Relaxed structures: Pnma SrHfO3(001) on R-3m Ba3Nb2O8(01-12)

1 cell of SrHfO3(001) on 1 of Ba3Nb2O8(01-12), with [100] along [2-1-10]; the film is strained by +3.9% and −2.8% in the plane and −0.5% along its normal. The learned potential PET-MAD placed the film on the substrate, for up to three pairs of terminations. DFT then relaxed up to 6 Å on each side of the interface, with the rest of the substrate held and the rest of the film rigid, and the same atoms of each slab alone.

The strained slab of Pnma SrHfO3(001) alone (14 Hf, 42 O and 14 Sr atoms), relaxed in r2SCAN+rVV10:
70
Lattice="6.0061 0 0 0 7.9162 0 0 0 32" pbc="T T F"
O 5.334 2.14 6.503
O 5.334 6.016 6.503
O 1.559 0.12 6.932
Sr 4.083 0.12 7.173
Sr 4.052 4.078 7.323
Hf 0.999 2.041 7.441
O 1.475 4.077 7.398
Hf 0.999 6.114 7.441
O 2.986 1.922 8.64
O 2.986 6.233 8.64
O 0.103 1.796 9.157
O 0.103 6.359 9.157
O 4.559 4.077 9.764
Hf 4.289 2.111 10.244
Hf 4.29 6.043 10.244
Sr 1.582 0.119 10.257
Sr 1.125 4.077 10.297
O 4.171 0.119 10.674
O 2.672 2.428 11.54
O 2.673 5.726 11.54
O 5.657 2.411 11.861
O 5.657 5.742 11.861
O 1.2 0.118 12.689
Hf 1.309 2.098 13.135
Sr 4.124 4.077 13.094
Hf 1.311 6.056 13.136
Sr 4.503 0.119 13.178
O 1.419 4.076 13.582
O 2.969 1.784 14.411
O 2.97 6.37 14.411
O 5.972 1.785 14.726
O 5.973 6.37 14.725
O 4.423 4.076 15.555
Sr 1.5 0.119 15.959
Hf 4.312 2.097 16.001
Sr 1.121 4.077 16.043
Hf 4.314 6.056 16
O 4.202 0.118 16.448
O 2.654 2.412 17.275
O 2.654 5.742 17.276
O 5.657 2.411 17.591
O 5.657 5.742 17.591
O 1.2 0.118 18.419
Sr 4.124 4.077 18.824
Sr 4.503 0.119 18.909
Hf 1.309 2.098 18.865
Hf 1.311 6.056 18.866
O 1.419 4.076 19.312
O 2.969 1.784 20.141
O 2.97 6.37 20.141
O 5.972 1.785 20.456
O 5.973 6.37 20.456
O 4.456 4.078 21.324
Sr 1.503 0.12 21.704
Sr 1.058 4.078 21.743
Hf 4.347 2.087 21.759
Hf 4.348 6.069 21.759
O 4.086 0.12 22.224
O 2.527 2.393 22.844
O 2.529 5.76 22.846
O 5.646 2.28 23.355
O 5.647 5.877 23.354
O 1.137 0.122 24.623
Hf 1.638 2.155 24.568
Hf 1.638 6.003 24.568
Sr 4.581 0.123 24.676
Sr 4.551 4.081 24.808
O 1.071 4.08 25.071
O 3.314 2.058 25.497
O 3.315 6.102 25.498

The interface (12 Ba, 14 Hf, 8 Nb, 74 O and 14 Sr atoms), relaxed in r2SCAN+rVV10:
122
Lattice="6.0061 0 0 0 7.9162 0 0 0 53.76" pbc="T T F"
O 5.458 5.894 7.365
Ba 3.135 4.947 7.941
O 5.462 0.85 8.332
Nb 5.957 7.051 8.699
O 1.791 6.821 9.167
O 1.66 3.398 9.53
O 4.47 3.591 9.662
Ba 3.26 1.135 9.809
O 4.791 6.671 10.11
Nb 0.084 3.256 10.514
O 5.942 1.651 11.412
Ba 3.021 5.156 11.557
O 0.237 4.549 11.83
O 2.933 7.822 12.166
Ba 6.002 7.215 12.522
O 3.044 2.883 12.722
Nb 3.003 1.216 13.487
O 1.495 5.683 14.199
O 4.511 5.683 14.199
Ba 0 3.359 14.371
O 1.495 1.036 14.543
O 4.511 1.036 14.543
Nb 3.003 5.503 15.256
O 3.003 3.849 16.061
Ba 0 7.45 16.235
O 3.003 6.827 16.547
O 0 2.17 16.871
Ba 3.003 1.547 17.183
O 0 5.148 17.357
Nb 0 3.494 18.163
O 1.508 0.045 18.875
O 4.498 0.045 18.875
Ba 3.003 5.638 19.047
O 1.508 3.314 19.219
O 4.498 3.314 19.219
Nb 0 7.781 19.931
O 0.071 6.084 20.622
Ba 3.018 1.782 20.919
O 0.013 1.154 21.281
O 2.971 4.401 21.574
Ba 0.107 3.831 21.801
O 3.253 7.33 21.84
Nb 3.16 5.768 22.807
O 1.751 2.053 23.591
O 4.791 5.488 23.626
Ba 0.018 7.863 23.732
O 4.65 2.503 23.83
O 1.642 5.701 23.866
Nb 3.177 1.876 24.753
O 3.587 0.131 25.073
Ba 0.253 4.087 25.319
O 2.535 2.654 26.372
O 5.475 2.189 26.963
O 5.441 5.869 27.072
O 1.491 0.071 27.604
Sr 4.076 0.088 27.637
Hf 1.122 2.033 28.043
Sr 3.945 3.994 28.081
Hf 1.005 6.128 28.247
O 1.361 4.116 28.327
O 2.987 1.857 29.286
O 2.983 6.25 29.26
O 0.046 1.807 29.75
O 0.019 6.421 29.872
O 4.46 4.066 30.483
Sr 1.536 0.183 30.945
Hf 4.284 2.068 30.896
Hf 4.225 6.043 30.934
Sr 1.053 4.04 30.982
O 4.1 0.106 31.394
O 2.606 2.39 32.195
O 2.602 5.718 32.202
O 5.601 2.391 32.531
O 5.601 5.722 32.531
O 1.144 0.098 33.359
Sr 4.447 0.098 33.849
Hf 1.253 2.077 33.805
Sr 4.068 4.056 33.764
Hf 1.255 6.036 33.806
O 1.363 4.056 34.252
O 2.913 1.764 35.081
O 2.914 6.349 35.081
O 5.916 1.764 35.396
O 5.917 6.349 35.396
O 4.367 4.056 36.225
Sr 1.444 0.098 36.629
Hf 4.256 2.077 36.671
Sr 1.065 4.056 36.714
Hf 4.258 6.036 36.671
O 4.146 0.098 37.118
O 2.598 2.392 37.946
O 2.598 5.721 37.947
O 5.601 2.391 38.262
O 5.601 5.722 38.261
O 1.144 0.098 39.09
Hf 1.253 2.077 39.535
Sr 4.068 4.056 39.494
Hf 1.255 6.036 39.536
Sr 4.447 0.098 39.579
O 1.363 4.056 39.982
O 2.913 1.764 40.812
O 2.914 6.349 40.811
O 5.916 1.764 41.126
O 5.917 6.349 41.126
O 4.317 4.062 41.943
Sr 1.419 0.113 42.412
Hf 4.209 2.081 42.41
Sr 1.11 4.026 42.413
Hf 4.308 6.033 42.42
O 4.176 0.095 42.854
O 2.482 5.795 43.523
O 5.76 2.459 43.754
O 2.726 2.297 43.856
O 5.534 5.753 44.101
O 1.107 0.092 45.13
Hf 1.524 5.986 45.221
Sr 4.37 0.04 45.332
Hf 0.878 2.138 45.306
Sr 4.115 4.005 45.417
O 1.398 4.029 45.736
O 3.159 6.156 46.23
O 5.273 2.042 46.369

The strained slab of Pnma SrHfO3(001) alone (14 Hf, 42 O and 14 Sr atoms), relaxed in r2SCAN+rVV10:
70
Lattice="6.0061 0 0 0 7.9162 0 0 0 33.6" pbc="T T F"
O 3.239 2.101 7.12
O 5.382 5.905 7.215
O 1.104 0.125 7.741
Sr 4.42 0.145 8.047
Sr 4.16 4.111 8.134
Hf 1.627 2.013 8.172
Hf 1.002 6.076 8.228
O 1.413 4.058 8.334
O 2.996 6.318 9.344
O 5.78 1.866 9.593
O 2.728 1.71 9.743
O 0.03 6.258 9.918
O 4.332 4.056 10.611
Sr 1.381 0.102 11.048
Sr 1.104 4.031 11.05
Hf 4.215 6.033 11.037
Hf 4.303 2.073 11.061
O 4.237 0.089 11.499
O 2.587 5.744 12.292
O 2.635 2.403 12.385
O 5.612 2.385 12.647
O 5.613 5.715 12.646
O 1.155 0.092 13.475
Hf 1.265 2.071 13.921
Sr 4.08 4.05 13.88
Hf 1.266 6.03 13.922
Sr 4.459 0.092 13.964
O 1.375 4.05 14.368
O 2.925 1.757 15.197
O 2.926 6.343 15.197
O 5.928 1.758 15.511
O 5.929 6.343 15.511
O 4.378 4.05 16.341
Sr 1.456 0.092 16.744
Hf 4.268 2.071 16.787
Sr 1.077 4.05 16.829
Hf 4.269 6.03 16.786
O 4.158 0.092 17.234
O 2.61 2.386 18.061
O 2.61 5.715 18.062
O 5.612 2.385 18.377
O 5.613 5.715 18.377
O 1.155 0.092 19.205
Sr 4.08 4.05 19.61
Sr 4.459 0.092 19.694
Hf 1.265 2.071 19.651
Hf 1.266 6.03 19.652
O 1.375 4.05 20.098
O 2.925 1.757 20.927
O 2.926 6.343 20.927
O 5.928 1.758 21.242
O 5.929 6.343 21.242
O 4.329 4.056 22.058
Sr 1.431 0.107 22.528
Hf 4.221 2.075 22.525
Sr 1.122 4.02 22.528
Hf 4.32 6.027 22.535
O 4.187 0.089 22.97
O 2.494 5.789 23.638
O 5.771 2.453 23.87
O 2.738 2.291 23.971
O 5.546 5.747 24.217
O 1.119 0.086 25.246
Hf 1.535 5.98 25.337
Sr 4.382 0.034 25.448
Hf 0.89 2.132 25.421
Sr 4.127 3.999 25.533
O 1.41 4.023 25.852
O 3.171 6.15 26.346
O 5.285 2.036 26.484
